Relaxed surfaces of ThY4N5 (C2/m)

Miller indices refer to the conventional cell with roughly a = 11.6 Å, b = 3.5 Å, c = 8.6 Å, beta = 119.5°. A slab's termination, or an adsorbate's site, needn't be the most stable one. Unless it was free, the lattice is the bulk crystal's, which may come from another functional.

A (101) slab (25 N, 5 Th and 20 Y atoms), relaxed in r2SCAN:
50
Lattice="3.51 0 0 0 17.5274 0 0 0 25.628" pbc="T T F"
Y 0 3.482 7.948
N 1.755 5.284 7.928
Th 0 7.035 7.859
N 1.755 8.739 7.93
Y 0 17.465 7.926
N 1.755 1.777 7.984
Y 0 10.611 7.984
N 1.755 12.265 7.975
Y 0 14.031 7.97
N 1.755 15.788 7.962
N 0 7.023 10.223
N 0 3.545 10.295
N 0 10.527 10.292
Y 1.755 12.263 10.326
N 0 14.027 10.297
Y 1.755 15.769 10.322
N 0 17.503 10.283
Th 1.755 1.75 10.384
Y 1.755 5.273 10.381
Y 1.755 8.802 10.362
Y 0 10.521 12.746
N 1.755 5.269 12.814
Y 0 6.993 12.756
N 1.755 8.762 12.757
N 1.755 12.25 12.803
Th 0 14.033 12.814
N 1.755 15.816 12.825
Y 0 0.017 12.882
N 1.755 1.775 12.871
Y 0 3.545 12.872
Y 1.755 5.265 15.247
Th 1.755 8.788 15.244
N 0 0.011 15.336
Y 1.755 1.736 15.266
N 0 6.993 15.333
N 0 10.562 15.345
Y 1.755 12.296 15.306
N 0 14.039 15.331
Y 1.755 15.803 15.302
N 0 3.515 15.405
N 1.755 8.761 17.644
Y 0 17.454 17.644
N 1.755 1.799 17.698
N 1.755 5.254 17.701
Y 0 7.056 17.68
Y 0 10.601 17.702
N 1.755 12.277 17.666
Y 0 14.035 17.658
N 1.755 15.801 17.653
Th 0 3.503 17.769

A (112) slab (25 N, 5 Th and 20 Y atoms), relaxed in r2SCAN:
50
Lattice="6.0696 0 0 2.0226 10.9075 0 0 0 28.4407" pbc="T T F"
Y 2.18 0.989 8.081
Y 7.234 10.069 8.536
N 2.961 2.833 9.009
N 0.262 1.027 9.234
Th 4.009 4.832 9.597
N 5.294 10.596 9.557
N 1.879 8.961 10.242
Y 1.119 3.104 10.302
Y 4.142 1.531 10.654
N 4.878 6.726 10.69
N 2.221 5.095 10.974
Y 3.086 10.773 11.083
N 5.071 3.643 11.328
Y 5.96 8.983 11.34
Th 2.917 7.358 11.689
N 2.043 1.91 12.004
Y 6.005 5.636 12.361
N 5.07 0.269 12.465
N 4.026 9.401 12.797
Y 3.025 3.943 12.927
N 7.026 7.702 13.232
Y 6.093 2.286 13.397
N 4.021 6.012 13.75
Y 3.073 0.617 13.799
N 0.999 4.335 14.22
Th 2.01 9.789 14.22
Y 4.994 8.053 14.641
N 4.046 2.658 14.691
Y 1.974 6.384 15.043
N 1.041 0.968 15.208
Y 5.042 4.727 15.514
N 6.064 10.177 15.643
N 2.997 8.401 15.975
Y 2.062 3.034 16.079
N 6.024 6.76 16.436
Th 5.15 1.312 16.752
N 2.996 5.027 17.112
Y 4.13 10.594 17.101
Y 7.004 8.804 17.358
N 5.846 3.575 17.467
N 3.189 1.944 17.751
Y 3.925 7.139 17.787
Y 6.948 5.566 18.139
N 2.141 10.616 18.198
Th 4.058 3.838 18.844
N 4.796 8.982 18.884
N 1.736 7.643 19.207
N 5.106 5.837 19.432
Y 2.855 9.509 19.905
Y 5.887 7.681 20.36

A (51-4) slab (35 N, 7 Th and 28 Y atoms), relaxed in r2SCAN:
70
Lattice="9.2775 0 0 -3.9921 9.7377 0 0 0 27.1246" pbc="T T F"
Y 1.666 1.754 7.968
N 4.463 6.582 8.056
Y -3.171 8.004 8.242
N 3.447 2.999 8.391
Th 5.304 4.562 8.354
N -1.294 9.616 8.64
Y 4.689 1.195 8.981
N -1.928 6.168 8.967
N 6.607 2.74 9.325
Y -0.088 7.563 9.299
Y -0.694 4.233 9.627
N 1.941 9.053 9.669
Y 7.933 0.837 9.847
Th 3.274 7.029 9.932
N 0.688 2.198 10.042
N 1.207 5.658 9.985
N 5.313 8.489 10.434
Y 2.614 3.643 10.475
N 4.646 5.024 10.736
Y 1.939 0.161 10.879
N 3.995 1.605 11.227
Y 6.611 6.494 11.232
N -0.7 7.931 11.541
Y 5.991 3.116 11.556
N -1.329 4.506 11.864
Th 1.347 9.36 11.929
N 7.346 1.102 12.185
Y 0.628 5.944 12.211
Y -0.048 2.522 12.531
N 2.68 7.387 12.538
N 1.997 3.975 12.844
Y 4.66 8.841 12.879
N 1.312 0.54 13.211
Y 3.996 5.469 13.186
Th 3.31 1.994 13.562
N 5.953 6.863 13.562
N 5.309 3.448 13.913
Y -1.368 8.257 13.939
Y 7.245 4.885 14.245
N 4.623 0.013 14.281
Y 6.668 1.466 14.594
N -0.052 6.339 14.587
N -0.726 2.886 14.94
Y 2 7.781 14.914
Th 1.28 4.366 15.196
N 3.957 9.22 15.261
Y 0.63 0.872 15.569
N 3.328 5.795 15.583
N 2.625 2.383 15.898
Y 5.294 7.232 15.893
Y 4.681 3.827 16.245
N -2.018 8.702 16.389
Y 4.006 0.345 16.65
N 6.593 5.237 16.691
N 5.932 1.79 17.083
N 1.421 8.068 17.14
Th -0.646 6.697 17.192
Y 7.965 3.151 17.278
N 0.687 4.673 17.456
Y 3.322 9.493 17.497
N 0.013 1.248 17.799
Y 2.716 6.162 17.825
Y 1.931 2.793 18.143
N 4.556 7.558 18.158
N 3.922 4.11 18.485
N 3.173 0.989 18.733
Th -2.677 9.164 18.77
Y 5.799 5.722 18.882
N -1.836 7.143 19.069
Y 4.954 2.234 19.157

A (201) slab (30 N, 6 Th and 24 Y atoms), relaxed in r2SCAN with the first 22 atoms held:
60
Lattice="7.02 0 0 1.755 12.5195 0 0 0 26.0265" pbc="T T F"
Y 3.51 8.809 11.279
Y 7.02 8.809 11.279
N 1.755 7.126 11.664
N 5.265 7.126 11.664
Y 3.51 5.443 12.049
Y 7.02 5.443 12.049
N 1.755 3.692 12.368
N 5.265 3.692 12.368
Y 3.51 1.984 12.752
Y 7.02 1.984 12.752
N 1.755 0.272 13.055
N 5.265 0.272 13.055
Th 1.755 11.055 13.399
Th 5.265 11.055 13.399
N 3.51 9.319 13.742
N 7.02 9.319 13.742
Y 1.755 7.607 14.045
Y 5.265 7.607 14.045
N 3.51 5.899 14.429
N 7.02 5.899 14.429
Y 1.755 4.148 14.748
Y 5.265 4.148 14.748
Y 7.016 0.453 7.863
N 3.321 11.554 8.384
N 7.206 11.551 8.385
Y 5.265 10.188 8.574
Y 1.756 9.903 8.687
N 3.518 8.262 9.044
N 7.013 8.263 9.044
Y 5.268 6.741 9.327
Y 1.748 6.671 9.357
N 3.502 4.895 9.718
N 7.031 4.914 9.749
Th 1.77 3.232 9.908
Th 5.251 3.254 9.905
N 7.018 1.441 10.064
N 3.514 1.649 10.422
Y 3.533 12.275 10.553
Y 6.992 12.282 10.553
N 5.264 10.594 10.864
N 1.758 10.525 11.03
N 7.019 2.497 15.074
N 3.51 2.426 15.218
Y 1.78 0.734 15.533
Y 5.243 0.739 15.531
N 5.264 11.379 15.695
N 1.754 11.555 16.025
Y 3.543 9.788 16.155
Y 6.988 9.808 16.152
N 1.751 8 16.369
N 5.271 8.072 16.395
Th 7.026 6.428 16.846
Th 3.505 6.364 16.867
N 1.764 4.759 17.061
N 5.254 4.758 17.059
Y 7.019 3.036 17.369
Y 3.511 2.744 17.51
N 1.566 1.436 17.712
N 5.455 1.434 17.713
Y 1.756 12.483 18.19

A (51-3) slab (30 N, 6 Th and 24 Y atoms), relaxed in r2SCAN with the first 22 atoms held:
60
Lattice="7.8379 0 0 -0.7957 10.4941 0 0 0 26.5666" pbc="T T F"
N 5.501 1.591 11.344
Y 3.094 0.822 11.516
N 0.79 0.073 11.701
Y 5.528 9.819 11.885
N 3.121 9.05 12.058
Y 0.733 8.281 12.237
N 6.278 7.523 12.441
Th 3.918 6.758 12.627
N 1.558 5.993 12.814
Y 7.103 5.235 13.017
N 4.715 4.467 13.197
Y 2.308 3.697 13.37
N 0.004 2.949 13.554
Y 5.538 2.2 13.738
N 3.13 1.431 13.911
Y 0.742 0.662 14.09
N 5.492 10.399 14.294
Th 3.132 9.634 14.48
N 0.772 8.868 14.667
Y 6.318 8.111 14.871
N 3.929 7.342 15.05
Y 1.522 6.573 15.223
Y 3.716 5.275 7.848
N 1.647 4.544 8.199
Y 7.271 4.015 8.253
N 4.599 3.244 8.464
Y 2.296 2.443 8.723
Th 5.503 0.958 8.88
N -0.05 1.798 8.852
N 3.172 0.228 9.23
Y 0.02 9.987 9.424
N 5.5 9.332 9.6
Y 3.062 8.505 9.734
N 3.854 6.183 10.017
Y 6.305 7.087 9.98
N 0.736 7.817 9.968
Y 1.505 5.483 10.348
N 7.081 4.67 10.47
Th 4.728 3.911 10.779
N 2.348 3.084 10.992
Y 0.029 2.366 11.211
N 7.044 5.853 15.382
Y 4.701 5.066 15.569
N 2.322 4.318 15.927
Y -0.012 3.521 16.018
N 5.54 2.766 16.289
N 0.78 1.12 16.395
Y 6.381 0.418 16.617
Th 3.121 1.971 16.605
N 3.143 10.135 16.788
Y 0.741 9.387 16.99
N 6.28 8.728 17.122
Y 3.93 7.92 17.35
N 1.591 7.2 17.5
Y 7.015 6.496 17.642
N 4.746 5.742 17.878
N -0.057 4.433 18.164
Th 2.239 4.949 18.325
Y 5.547 3.697 18.47
N 3.423 3.062 18.567
